Relaxed structures from a DFT study of these cases:
- an O vacancy near the interface of amorphous Al2O3 on amorphous SiO2
- an O vacancy with added 2 H near the interface of amorphous Al2O3 on amorphous SiO2

They can include metastable forms and reference structures, such as a clean host or a free molecule. Learned potentials proposed many of the starting structures, and made any amorphous part.

A periodic cell (Al52H2O147Si35, charge +4), relaxed in r2SCAN:
236
Lattice="11 0 0 0 11 0 0 0 24.3453" pbc="T T T"
Al 5.461 0.971 0.03
Al 2.53 2.771 0.069
Si 7.105 7.287 0.215
O 4.04 8.806 0.247
O 1.024 1.903 0.309
O 3.119 6.022 0.315
O 4.117 2.04 0.438
Si 8.944 5.094 0.426
Al 6.072 4.66 0.554
O 2.187 10.394 0.647
Al 0.553 0.265 0.859
Al 10.6 2.797 0.888
Al 9.892 7.698 1.071
O 7.731 4.26 1.192
O 6.091 6.4 1.188
O 8.118 8.208 1.16
O 9.743 1.345 1.314
Al 3.75 10.129 1.481
O 1.888 7.95 1.56
O 5.181 0.147 1.666
O 9.604 5.996 1.662
O 2.639 3.43 1.798
Al 2.463 6.3 1.882
Al 4.217 2.778 2.115
O 5.494 3.934 2.053
O 10.947 3.481 2.491
O 10.575 8.407 2.48
Al 8.601 1.138 2.585
O 0.573 10.796 2.619
Al 7.494 8.968 2.718
O 7.57 10.717 2.732
Al 1.289 9.141 2.756
Al 5.478 6.655 2.893
Al 7.166 3.99 2.979
Al 10.367 5.101 3.012
O 1.297 5.472 2.966
O 5.934 8.307 3.012
O 7.173 2.144 3.114
O 3.072 9.856 3.09
Al 5.995 0.746 3.152
Al 1.587 3.617 3.2
O 3.731 6.395 3.215
O 4.422 1.862 3.635
O 8.772 4.338 3.72
Al 0.313 0.77 4.023
O 6.315 5.43 3.97
O 8.507 8.275 3.995
O 9.584 1.214 4.093
O 1.576 1.972 4.117
Al 10.277 7.861 4.17
O 0.99 8.505 4.422
O 2.848 3.967 4.507
O 10.282 6.129 4.478
O 5.582 10.69 4.543
Al 3.88 10.223 4.578
Al 3.085 5.67 4.738
Al 3.181 2.244 4.991
Al 9.158 4.976 5.377
Al 9.313 2.172 5.529
O 3.581 8.696 5.476
O 3.079 0.458 5.644
O 10.621 3.321 5.648
Al 7.872 8.052 5.611
O 0.273 10.772 5.57
Al 6.226 5.805 5.745
Al 1.919 8.231 5.829
O 4.378 5.719 5.972
O 8.027 6.257 5.981
O 1.897 6.483 6.004
O 6.163 7.626 5.979
Al 6.497 10.82 6.035
O 8.214 3.447 6.092
O 9.909 8.305 6.136
O 7.96 9.836 6.107
Al 9.697 10.187 6.474
Al 1.678 0.012 6.593
O 6.458 1.415 6.623
Al 4.787 8.324 6.684
O 9.456 0.97 6.861
O 3.449 2.965 6.987
Al 6.922 2.974 7.12
O 10.021 5.365 7.09
O 5.454 9.926 7.101
O 6.069 4.538 7.201
Al 10.632 3.779 7.305
O 1.845 9.364 7.326
Al 9.921 7.047 7.374
Al 4.25 4.604 7.465
Al 1.588 5.841 7.635
O 1.239 1.185 7.845
O 1.242 4.131 7.797
H 6.275 0.829 8.133
Al 2.179 2.704 8.237
O 10.137 10.11 8.308
Al 10.475 0.966 8.376
O 3.152 5.822 8.379
O 0.453 7.067 8.386
O 4.221 8.302 8.356
O 10.047 2.727 8.616
O 8.75 7.684 8.59
Al 2.737 9.059 8.836
Al 5.226 9.872 8.828
O 7.059 2.789 8.883
O 6.172 0.407 9.044
O 4.498 4.107 9.278
Al 6.25 4.332 9.545
O 8.17 4.832 9.477
Al 7.819 6.496 9.527
Al 9.449 9.063 9.556
O 3.636 10.454 9.585
O 6.115 6.16 9.827
Al 8.973 3.329 9.864
O 1.775 2.712 10.011
Al 3.384 5.285 10.14
Al 0.702 7.055 10.165
O 6.019 8.979 10.192
O 10.854 0.689 10.326
Al 6.615 1.63 10.254
O 1.47 5.512 10.332
O 2.022 8.273 10.265
H 6.734 9.488 10.613
O 8.421 1.718 10.661
O 8.729 10.156 10.713
O 10.296 7.959 10.85
O 7.883 7.337 11.048
Al 1.353 1.401 11.073
O 6.17 3.2 11.078
O 10.117 3.984 11.117
O 4.047 6.808 11.118
Si 9.421 0.523 11.206
Al 5.867 7.384 11.181
Al 4.064 10.699 11.309
Al 1.146 4.039 11.367
O 5.698 0.511 11.529
O 3.082 4.248 11.692
Si 2.95 7.906 11.669
O 2.804 0.795 11.938
Si 9.129 7.534 12.07
O 3.691 9.224 12.098
O 0.757 2.325 12.421
O 7.845 4.437 12.503
Si 9.517 4.542 12.592
O 1.803 7.261 12.576
O 9.738 0.783 12.747
Si 6.532 3.532 12.655
O 9.617 6.16 12.681
O 6.109 7.947 12.802
O 0.678 4.873 12.857
Si 6.063 0.606 13.199
Si 3.642 4.188 13.238
O 8.688 8.566 13.189
O 5.264 4.329 13.259
O 6.743 2.066 13.353
Si 10.535 2.013 13.527
Si 3.11 1.147 13.613
O 9.714 3.375 13.692
Si 1.482 6.023 13.658
O 6.925 10.361 13.657
O 4.573 0.494 13.795
O 3.206 2.73 13.819
Si 7.13 8.719 13.782
O 2.932 5.385 14.065
O 2.061 0.308 14.444
O 0.559 6.656 14.764
O 10.916 1.522 14.976
O 7.052 8.166 15.262
Si 1.018 0.567 15.697
O 0.375 10.219 16.215
O 9.735 5.454 16.346
Si 10.909 6.571 16.258
O 10.243 7.999 16.593
O 1.799 1.333 16.83
Si 6.858 7.988 16.884
O 1.144 6.218 17.197
O 5.38 7.407 17.168
O 7.769 6.774 17.434
Si 10.694 9.325 17.399
O 7.109 9.506 17.446
O 8.118 1.252 17.63
O 1.749 3.705 17.699
Si 8.771 5.531 17.681
O 8.097 4.052 17.887
O 3.182 8.338 17.943
O 9.496 10.109 18.106
Si 1.876 2.188 18.197
Si 1.896 5.225 18.216
O 3.444 5.698 18.164
Si 7.997 10.682 18.183
Si 4.226 7.13 18.253
Si 7.962 2.589 18.608
O 0.696 8.923 18.574
O 3.316 1.914 18.87
O 9.724 6.018 18.896
Si 2.21 8.932 19.087
O 0.763 1.654 19.271
O 6.499 2.341 19.291
O 2.621 10.437 19.416
O 1.132 5.261 19.647
O 7.37 10.871 19.673
O 9.052 2.535 19.829
O 4.766 7.19 19.798
Si 3.352 0.742 19.995
Si 6.34 1.011 20.226
Si 10.677 5.756 20.185
O 4.867 0.388 20.284
O 2.374 7.951 20.359
Si 0.83 1.363 20.894
Si 3.739 7.417 21.044
O 9.809 4.75 21.088
Si 9.604 3.185 21.22
O 10.957 6.955 21.184
O 2.425 1.246 21.256
O 0.088 0.048 21.468
O 0.054 2.577 21.612
O 6.604 1.423 21.747
O 3.507 6.139 21.99
O 4.317 8.627 21.956
O 9.799 8.949 22.148
O 8.565 2.937 22.441
Si 10.941 7.839 22.504
Si 10.086 10.457 22.608
O 8.744 0.329 22.75
Si 7.764 1.595 22.833
O 1.434 8.374 22.852
O 2.59 3.935 23.191
Si 3.572 5.203 23.309
Si 5.036 9.106 23.278
O 5.247 10.666 23.316
O 5.111 4.696 23.522
O 6.374 8.222 23.526
O 7.996 6.101 23.878
O 10.468 7.168 23.912
O 10.694 10.275 24.107
O 6.999 1.741 24.263
O 10.06 4.109 24.264
Al 2.224 8.69 24.301

A periodic cell (Al52H2O147Si35, charge +2), relaxed in r2SCAN:
236
Lattice="11 0 0 0 11 0 0 0 24.3453" pbc="T T T"
Al 2.407 8.367 0.03
Al 5.37 1.003 0.127
Al 2.521 2.911 0.139
O 2.895 6.333 0.197
Si 7.138 7.413 0.234
O 1.072 1.95 0.367
Si 8.93 5.158 0.415
O 4.208 8.692 0.354
O 4.094 2.165 0.52
Al 6.032 4.812 0.58
O 2.38 10.272 0.578
Al 0.886 0.207 0.715
Al 10.547 2.817 0.826
O 9.47 1.543 1.152
O 7.685 4.347 1.159
O 6.088 6.542 1.181
Al 9.866 7.755 1.205
O 8.106 8.306 1.239
Al 3.838 10.018 1.571
O 5.147 0.189 1.742
O 9.56 6.037 1.67
O 1.874 7.972 1.69
O 2.654 3.718 1.779
Al 2.405 6.295 1.929
O 5.467 4.112 2.086
Al 4.193 2.959 2.176
O 10.947 3.558 2.391
Al 8.519 1.265 2.521
O 0.637 10.864 2.477
O 10.52 8.541 2.574
Al 7.43 9.097 2.8
Al 1.267 9.189 2.831
O 7.506 10.84 2.774
Al 5.46 6.773 2.905
Al 7.156 4.104 2.992
Al 10.345 5.147 3.01
O 1.226 5.548 3.02
O 5.832 8.457 2.988
O 7.111 2.268 3.122
Al 5.948 0.858 3.246
Al 1.534 3.688 3.209
O 3.715 6.434 3.179
O 3.075 9.878 3.153
O 4.432 1.991 3.634
O 8.788 4.334 3.737
Al 0.334 0.868 3.876
O 9.626 1.37 3.92
O 1.656 2.004 3.933
O 6.399 5.612 3.943
O 8.409 8.448 4.097
O 10.143 6.296 4.326
Al 10.201 8.024 4.296
O 2.797 4.068 4.45
O 0.971 8.569 4.488
Al 3.867 10.311 4.639
Al 3.027 5.767 4.749
O 5.56 10.852 4.705
Al 3.181 2.349 4.982
Al 9.408 2.484 5.275
O 10.863 3.455 5.344
Al 9.138 5.229 5.359
O 0.264 10.897 5.432
O 3.031 0.549 5.608
O 3.534 8.848 5.603
Al 6.225 5.95 5.749
O 4.396 5.748 5.837
Al 7.879 8.247 5.78
Al 1.849 8.356 5.942
O 8.012 6.429 6.048
O 8.382 3.685 6.099
O 1.986 6.621 6.123
O 6.101 7.749 6.117
Al 6.476 0.05 6.248
O 9.845 8.394 6.199
O 7.962 10.072 6.163
Al 9.694 10.488 6.378
Al 1.612 0.172 6.546
O 9.541 1.315 6.618
O 3.533 2.976 6.703
O 6.534 1.654 6.768
O 10.297 5.541 6.763
Al 4.715 8.513 6.824
Al 10.982 3.98 6.979
O 6.097 4.617 7.052
Al 7.118 3.188 7.168
Al 4.327 4.577 7.262
O 1.651 9.542 7.347
O 5.639 9.951 7.311
Al 9.797 7.016 7.582
O 1.264 1.461 7.684
O 1.536 4.264 7.68
Al 1.811 5.986 7.818
Al 10.492 1.363 8.214
Al 2.498 2.83 8.219
O 9.954 10.589 8.189
O 10.152 3.138 8.355
O 3.507 5.883 8.359
O 0.44 7.032 8.479
O 8.666 8.222 8.523
O 3.947 8.704 8.484
O 8.752 5.793 8.785
O 7.419 3.344 8.984
O 4.26 3.643 9
Al 2.389 9.38 8.988
Al 5.55 9.489 9.003
Al 8.54 9.917 9.019
Al 9.028 4.134 9.282
Al 7.729 7.047 9.428
O 5.058 0.01 9.726
O 6.2 7.952 9.7
Al 5.854 3.677 9.809
O 1.92 2.742 9.921
O 2.46 10.841 9.98
Al 3.7 5.32 10.124
O 10.89 0.975 10.164
O 1.692 5.475 10.204
Al 0.651 6.911 10.247
O 1.866 8.244 10.322
O 5.622 5.293 10.433
Al 6.591 0.592 10.481
Al 1.673 1.254 10.809
O 9.409 9.844 10.752
O 9.831 4.141 10.853
O 8.37 1.175 11.019
H 9.906 8.975 10.987
O 5.97 2.365 11.056
O 3.978 6.86 11.132
Si 9.835 0.356 11.215
O 7.772 6.729 11.157
O 10.269 7.473 11.205
Al 4.016 10.771 11.157
Al 1.487 3.967 11.261
Al 5.83 6.947 11.281
H 8.384 2.072 11.41
Si 2.894 7.96 11.638
O 3.294 4.153 11.668
O 3.665 9.288 11.942
O 5.813 10.904 11.953
O 3.13 0.991 12.066
O 7.668 3.851 12.138
O 0.966 2.323 12.187
Si 9.011 7.061 12.184
Si 9.241 4.257 12.36
Si 6.41 2.968 12.583
O 0.846 4.897 12.63
O 10.289 0.51 12.727
O 1.899 7.33 12.721
O 6.02 7.752 12.829
O 9.281 5.716 13.019
O 8.576 8.254 13.158
Si 10.858 1.955 13.343
O 9.719 3.072 13.316
O 5.32 3.929 13.257
Si 3.694 4.053 13.261
Si 6.09 0.239 13.526
O 6.849 1.696 13.479
Si 1.585 5.957 13.582
Si 3.248 1.117 13.718
Si 7.076 8.407 13.855
O 3.15 2.706 13.994
O 3.049 5.328 14.016
O 6.916 10.024 14.125
O 4.656 0.498 14.201
O 2.113 0.229 14.418
O 0.628 6.398 14.768
O 0.165 1.735 14.885
O 7.071 7.723 15.297
Si 1.087 0.619 15.633
O 0.254 10.367 16.146
Si 10.964 6.515 16.234
O 9.772 5.437 16.442
O 10.342 7.997 16.439
O 1.901 1.301 16.809
Si 6.869 7.837 16.907
O 5.396 7.269 17.233
O 1.145 6.255 17.284
Si 10.686 9.338 17.276
O 7.08 9.416 17.335
O 8.143 1.183 17.614
O 7.804 6.728 17.61
O 1.721 3.719 17.658
Si 8.838 5.505 17.786
O 3.189 8.282 17.899
O 8.188 4.004 17.968
O 9.442 9.981 18.046
Si 1.898 2.202 18.144
Si 7.96 10.591 18.108
Si 1.873 5.209 18.261
O 3.43 5.657 18.268
Si 4.215 7.086 18.292
O 0.72 8.987 18.442
Si 8.004 2.512 18.614
O 3.318 1.996 18.888
O 9.78 6.035 18.995
Si 2.219 8.977 18.982
O 0.756 1.67 19.186
O 2.673 10.489 19.206
O 6.518 2.28 19.25
O 7.301 10.77 19.588
O 1.134 5.189 19.709
O 4.724 7.258 19.836
Si 3.346 0.75 19.933
O 9.057 2.412 19.866
Si 6.34 0.951 20.186
O 4.846 0.382 20.266
Si 10.695 5.698 20.292
O 2.343 8.106 20.342
Si 0.793 1.347 20.798
O 9.74 4.676 21.092
Si 3.675 7.516 21.055
O 2.371 1.145 21.19
Si 9.606 3.103 21.242
O 10.924 0.078 21.265
O 0.027 6.803 21.384
O 0.109 2.583 21.573
O 6.634 1.365 21.692
O 3.391 6.191 21.92
O 4.308 8.629 22.042
O 9.914 8.926 22.136
O 8.624 2.788 22.483
Si 10.085 10.472 22.53
Si 0.028 7.84 22.604
O 8.643 0.164 22.744
Si 7.736 1.488 22.85
O 1.53 8.345 22.917
O 2.507 4.064 23.246
Si 3.45 5.356 23.295
Si 5.063 9.146 23.337
O 5.124 10.719 23.38
O 6.479 8.364 23.498
O 4.979 4.901 23.61
O 8.014 6.219 23.884
O 10.829 10.498 23.949
O 10.513 7.308 24.049
O 6.91 1.718 24.224
O 10.045 4.192 24.218

A periodic cell (Al52H2O147Si35, charge +2), relaxed in r2SCAN:
236
Lattice="11 0 0 0 11 0 0 0 24.3453" pbc="T T T"
Al 2.405 8.361 0.022
Al 5.364 1.004 0.098
Al 2.511 2.907 0.127
O 2.895 6.336 0.188
Si 7.14 7.421 0.228
O 4.206 8.692 0.346
O 1.065 1.946 0.372
Si 8.933 5.166 0.404
O 4.087 2.163 0.498
Al 6.038 4.821 0.565
O 2.374 10.273 0.576
Al 0.879 0.201 0.721
Al 10.54 2.815 0.825
O 7.689 4.352 1.148
O 9.467 1.541 1.164
O 6.087 6.55 1.176
Al 9.871 7.766 1.198
O 8.107 8.312 1.236
Al 3.833 10.017 1.558
O 5.141 0.191 1.721
O 9.56 6.048 1.659
O 1.881 7.97 1.688
O 2.659 3.717 1.772
Al 2.41 6.292 1.921
Al 4.2 2.959 2.146
O 5.473 4.11 2.067
O 10.94 3.557 2.391
Al 8.514 1.262 2.529
O 0.633 10.847 2.484
O 10.532 8.523 2.583
Al 7.431 9.087 2.804
Al 1.273 9.177 2.838
O 7.496 10.836 2.778
Al 5.454 6.773 2.899
Al 7.161 4.112 2.979
Al 10.347 5.159 2.99
O 1.228 5.542 2.999
O 5.828 8.459 3.001
O 7.107 2.269 3.126
O 3.085 9.864 3.147
Al 5.94 0.86 3.21
Al 1.532 3.685 3.19
O 3.712 6.418 3.182
O 4.428 2 3.614
O 8.791 4.363 3.71
Al 0.326 0.857 3.877
O 9.616 1.353 3.933
O 1.653 1.987 3.892
O 6.388 5.612 3.931
O 8.408 8.417 4.09
O 10.178 6.282 4.336
Al 10.209 8.011 4.304
O 2.75 4.051 4.485
O 0.983 8.583 4.51
Al 3.866 10.278 4.64
O 5.548 10.89 4.699
Al 3.023 5.752 4.758
Al 3.156 2.322 4.939
Al 9.428 2.422 5.319
Al 9.143 5.207 5.338
O 10.878 3.367 5.388
O 0.23 10.929 5.46
O 3.01 0.524 5.585
O 3.566 8.823 5.616
Al 6.224 5.956 5.737
O 4.406 5.704 5.825
Al 7.898 8.218 5.785
O 8.335 3.625 6.029
O 8.006 6.394 6.012
Al 1.874 8.335 5.959
O 2.007 6.601 6.141
O 7.963 10.082 6.093
Al 6.488 0.003 6.204
O 6.114 7.75 6.16
O 9.832 8.377 6.187
Al 9.687 10.461 6.409
Al 1.602 0.153 6.558
O 9.405 1.288 6.687
O 3.671 2.866 6.683
O 6.274 1.734 6.756
H 5.3 1.964 6.758
O 10.286 5.487 6.757
Al 4.731 8.528 6.876
Al 0.037 3.955 6.995
O 6.112 4.624 7.056
Al 7.165 3.257 7.212
Al 4.345 4.582 7.276
O 1.68 9.527 7.349
O 5.626 10.008 7.298
O 1.638 4.229 7.615
Al 9.819 6.975 7.597
O 1.268 1.463 7.675
Al 1.858 5.963 7.862
Al 2.554 2.789 8.239
O 10.004 10.547 8.181
Al 10.498 1.334 8.28
O 10.169 3.135 8.355
O 3.567 5.881 8.364
O 0.465 6.995 8.455
O 8.691 8.191 8.485
O 4 8.746 8.517
O 8.742 5.759 8.771
O 7.425 3.316 8.989
O 4.289 3.588 8.957
Al 2.422 9.388 9.004
Al 5.667 9.553 9.022
Al 8.649 9.852 9.131
Al 9.058 4.125 9.318
Al 7.769 7.05 9.445
O 5.077 0.074 9.716
O 6.232 7.955 9.681
Al 5.847 3.672 9.84
O 1.928 2.732 9.917
O 2.463 10.867 9.962
O 1.737 5.465 10.142
O 10.862 0.991 10.165
Al 3.712 5.357 10.158
Al 0.67 6.907 10.238
O 1.897 8.23 10.305
O 5.614 5.294 10.421
Al 6.611 0.623 10.518
Al 1.635 1.25 10.819
O 9.297 9.898 10.764
O 9.836 4.122 10.881
O 8.342 1.268 10.986
O 5.941 2.386 11.087
O 4.003 6.88 11.145
Al 4.024 10.808 11.139
Si 9.766 0.331 11.203
O 7.771 6.723 11.164
O 10.3 7.261 11.181
Al 1.497 3.967 11.254
Al 5.863 6.97 11.279
H 8.358 2.169 11.365
Si 2.914 7.983 11.639
O 3.307 4.164 11.663
O 3.677 9.319 11.913
O 5.812 10.919 11.958
O 3.112 0.996 12.066
O 7.672 3.841 12.133
O 0.957 2.346 12.185
Si 9.049 7.074 12.167
Si 9.237 4.282 12.39
Si 6.409 2.982 12.609
O 0.864 4.938 12.589
O 10.238 0.563 12.71
O 1.936 7.361 12.736
O 6.031 7.782 12.822
O 9.233 5.73 13.054
O 8.601 8.256 13.154
Si 10.833 1.97 13.334
O 5.324 3.957 13.274
Si 3.697 4.062 13.267
O 9.734 3.126 13.366
Si 6.092 0.242 13.534
O 6.837 1.707 13.502
Si 1.589 5.981 13.567
Si 3.246 1.115 13.716
Si 7.11 8.418 13.839
O 3.16 2.708 13.988
O 3.041 5.332 14.017
O 6.933 10.035 14.126
O 4.652 0.492 14.201
O 2.118 0.227 14.424
O 0.621 6.403 14.752
O 0.164 1.731 14.872
O 7.082 7.733 15.287
Si 1.077 0.617 15.623
O 0.25 10.361 16.139
Si 10.955 6.517 16.215
O 9.767 5.436 16.434
O 10.331 7.995 16.436
O 1.876 1.297 16.815
Si 6.87 7.842 16.889
O 5.392 7.279 17.215
O 1.138 6.258 17.266
Si 10.681 9.336 17.266
O 7.078 9.419 17.333
O 8.141 1.186 17.613
O 7.795 6.729 17.604
O 1.716 3.721 17.656
Si 8.832 5.509 17.774
O 3.192 8.299 17.898
O 8.184 4.007 17.966
O 9.442 9.985 18.045
Si 1.888 2.204 18.141
Si 7.959 10.591 18.101
Si 1.869 5.217 18.245
O 3.425 5.667 18.25
Si 4.214 7.094 18.274
O 0.715 8.983 18.436
Si 8.001 2.516 18.608
O 3.312 1.994 18.88
O 9.772 6.038 18.988
Si 2.211 8.98 18.979
O 0.752 1.684 19.199
O 6.516 2.283 19.25
O 2.652 10.492 19.229
O 7.3 10.772 19.584
O 1.134 5.204 19.698
O 4.723 7.254 19.823
Si 3.341 0.757 19.931
O 9.053 2.416 19.865
Si 6.337 0.951 20.177
O 4.841 0.383 20.258
Si 10.694 5.707 20.277
O 2.339 8.1 20.335
Si 0.797 1.355 20.807
Si 3.673 7.508 21.037
O 9.751 4.681 21.089
O 2.378 1.168 21.196
Si 9.6 3.111 21.238
O 10.951 0.072 21.284
O 0.019 6.815 21.372
O 0.093 2.576 21.591
O 6.626 1.359 21.689
O 3.387 6.185 21.908
O 4.306 8.614 22.035
O 9.902 8.933 22.141
O 8.603 2.813 22.476
Si 10.088 10.477 22.535
Si 0.02 7.844 22.595
O 8.656 0.19 22.739
Si 7.732 1.501 22.839
O 1.522 8.35 22.914
O 2.498 4.067 23.242
Si 3.446 5.356 23.284
Si 5.059 9.143 23.323
O 5.11 10.716 23.362
O 6.481 8.374 23.495
O 4.974 4.901 23.604
O 8.009 6.223 23.877
O 10.509 7.307 24.042
O 10.812 10.485 23.969
O 6.906 1.719 24.218
O 10.048 4.194 24.218

A periodic cell (Al52H2O147Si35, charge +2), relaxed in r2SCAN:
236
Lattice="11 0 0 0 11 0 0 0 24.3453" pbc="T T T"
Al 2.4 8.366 0.026
Al 5.357 1.008 0.101
Al 2.505 2.909 0.128
O 2.889 6.341 0.19
Si 7.137 7.429 0.236
O 1.059 1.949 0.383
Si 8.925 5.17 0.407
O 4.202 8.696 0.355
O 4.082 2.167 0.503
Al 6.032 4.829 0.571
O 2.369 10.279 0.588
Al 0.873 0.204 0.737
Al 10.531 2.816 0.833
O 9.463 1.54 1.179
O 7.681 4.358 1.152
O 6.083 6.559 1.183
Al 9.869 7.774 1.205
O 8.103 8.318 1.246
Al 3.828 10.02 1.565
O 5.136 0.193 1.724
O 9.554 6.055 1.659
O 1.879 7.975 1.693
O 2.656 3.725 1.769
Al 2.405 6.295 1.922
Al 4.195 2.965 2.148
O 5.466 4.12 2.076
O 10.929 3.557 2.4
Al 8.508 1.264 2.543
O 0.628 10.845 2.5
O 10.534 8.52 2.597
Al 7.428 9.088 2.815
Al 1.273 9.176 2.85
O 7.488 10.838 2.791
Al 5.448 6.777 2.906
Al 7.154 4.119 2.984
Al 10.342 5.166 2.986
O 1.218 5.544 2.991
O 5.824 8.462 3.021
O 7.099 2.273 3.13
Al 5.932 0.865 3.211
Al 1.526 3.686 3.182
O 3.705 6.421 3.189
O 3.087 9.856 3.159
O 4.422 2.002 3.615
O 8.783 4.38 3.704
Al 0.319 0.86 3.89
O 1.654 1.983 3.873
O 6.379 5.623 3.946
O 9.603 1.342 3.95
O 8.407 8.411 4.096
O 10.177 6.279 4.34
Al 10.212 8.009 4.316
O 2.737 4.051 4.482
O 0.994 8.582 4.526
Al 3.866 10.275 4.649
O 5.544 10.897 4.707
Al 3.025 5.747 4.763
Al 3.139 2.319 4.932
Al 9.125 5.206 5.329
Al 9.429 2.383 5.359
O 10.899 3.283 5.432
O 0.219 10.925 5.477
O 2.998 0.518 5.588
O 3.59 8.834 5.657
O 4.402 5.692 5.833
Al 6.209 5.973 5.757
Al 7.903 8.21 5.793
O 8.343 3.616 6.021
O 7.994 6.391 6.018
Al 1.893 8.329 5.971
O 2.017 6.596 6.146
O 7.954 10.064 6.096
Al 6.506 0.02 6.19
O 6.117 7.777 6.224
O 9.83 8.367 6.192
Al 9.677 10.437 6.425
Al 1.594 0.143 6.569
O 9.366 1.254 6.722
O 6.274 1.754 6.741
H 5.307 2.007 6.683
O 3.656 2.856 6.668
O 10.286 5.461 6.733
Al 4.751 8.594 6.937
Al 0.012 3.924 7.02
O 6.114 4.632 7.062
Al 7.177 3.275 7.215
Al 4.348 4.559 7.28
O 1.711 9.517 7.37
O 5.628 10.102 7.353
O 1.619 4.219 7.622
Al 9.836 6.928 7.601
O 1.266 1.445 7.692
Al 1.862 5.945 7.859
Al 2.527 2.79 8.242
O 10.002 10.505 8.188
Al 10.491 1.296 8.323
O 10.161 3.095 8.38
O 3.564 5.839 8.385
O 0.477 6.973 8.45
O 8.739 8.107 8.511
O 4.08 8.806 8.595
H 4.728 0.567 8.829
O 8.764 5.663 8.782
O 4.305 3.511 8.927
O 7.398 3.295 8.985
Al 2.464 9.385 9.021
Al 5.927 9.513 9.054
Al 8.72 9.752 9.18
Al 9.051 4.032 9.394
Al 7.814 6.956 9.462
O 5.118 0.237 9.65
O 6.264 7.846 9.653
Al 5.838 3.674 9.828
O 1.923 2.742 9.927
O 2.558 10.91 9.921
O 10.908 0.933 10.152
Al 3.684 5.36 10.197
O 1.736 5.468 10.166
Al 0.674 6.908 10.237
O 1.904 8.24 10.309
O 5.584 5.273 10.427
Al 6.736 0.786 10.588
O 8.389 1.266 10.741
Al 1.604 1.259 10.821
O 9.362 9.854 10.787
O 9.87 4.129 10.927
Si 9.687 0.37 11.15
O 5.946 2.425 11.094
O 4.008 6.885 11.149
O 7.79 6.679 11.185
O 10.305 7.257 11.174
Al 4.003 10.837 11.151
Al 1.466 3.966 11.281
Al 5.878 6.926 11.273
Si 2.926 7.988 11.645
O 3.302 4.156 11.673
O 3.698 9.33 11.884
O 5.783 10.935 11.851
O 3.068 0.998 12.069
O 0.916 2.348 12.184
O 7.63 3.986 12.195
Si 9.073 7.058 12.18
Si 9.22 4.28 12.417
Si 6.454 3.008 12.606
O 0.899 4.95 12.625
O 10.148 0.591 12.672
O 1.962 7.383 12.759
O 6.026 7.762 12.8
O 9.299 5.737 13.077
O 8.599 8.242 13.153
Si 10.766 1.962 13.316
O 5.312 3.893 13.308
Si 3.696 4.053 13.279
O 6.883 1.674 13.416
O 9.709 3.149 13.421
Si 6.09 0.243 13.457
Si 1.621 5.996 13.591
Si 3.224 1.128 13.721
Si 7.104 8.403 13.814
O 3.114 2.714 13.998
O 3.079 5.346 14.027
O 6.908 10.025 14.04
O 4.662 0.52 14.126
O 2.144 0.211 14.458
O 0.141 1.683 14.841
O 0.662 6.427 14.78
O 7.056 7.755 15.276
Si 1.063 0.608 15.62
O 0.257 10.343 16.148
Si 10.965 6.523 16.228
O 9.785 5.431 16.439
O 10.318 7.991 16.451
O 1.832 1.318 16.815
Si 6.867 7.85 16.882
O 5.392 7.289 17.226
O 1.137 6.279 17.294
Si 10.677 9.332 17.278
O 7.083 9.427 17.326
O 8.14 1.192 17.618
O 7.798 6.731 17.579
O 1.712 3.739 17.667
Si 8.835 5.512 17.767
O 3.196 8.316 17.912
O 8.182 4.013 17.963
Si 1.869 2.218 18.142
O 9.442 9.992 18.055
Si 7.958 10.598 18.103
Si 1.867 5.23 18.264
O 3.424 5.681 18.27
Si 4.215 7.107 18.285
O 0.707 8.976 18.45
Si 7.998 2.523 18.61
O 3.3 1.995 18.867
O 9.761 6.044 18.991
Si 2.203 8.985 18.992
O 0.741 1.706 19.213
O 6.513 2.29 19.252
O 2.628 10.5 19.251
O 7.291 10.775 19.582
O 1.127 5.212 19.715
O 4.728 7.266 19.833
Si 3.33 0.77 19.932
O 9.046 2.428 19.87
Si 6.329 0.955 20.175
O 4.832 0.392 20.252
Si 10.684 5.718 20.282
O 2.337 8.099 20.344
Si 0.794 1.373 20.82
Si 3.672 7.51 21.044
O 9.742 4.694 21.098
O 2.379 1.199 21.201
Si 9.587 3.125 21.244
O 10.965 0.08 21.302
O 0.005 6.831 21.374
O 0.076 2.584 21.608
O 6.618 1.355 21.69
O 3.385 6.185 21.911
O 4.299 8.614 22.048
O 9.895 8.948 22.149
O 8.579 2.835 22.476
Si 10.09 10.49 22.546
Si 0.012 7.856 22.599
O 8.663 0.214 22.743
Si 7.722 1.513 22.838
O 1.514 8.359 22.92
O 2.491 4.07 23.245
Si 3.44 5.359 23.287
Si 5.054 9.148 23.331
O 5.1 10.72 23.366
O 6.478 8.384 23.505
O 4.967 4.904 23.612
O 8.001 6.229 23.881
O 10.502 7.317 24.046
O 10.805 10.488 23.986
O 6.898 1.725 24.219
O 10.04 4.194 24.226
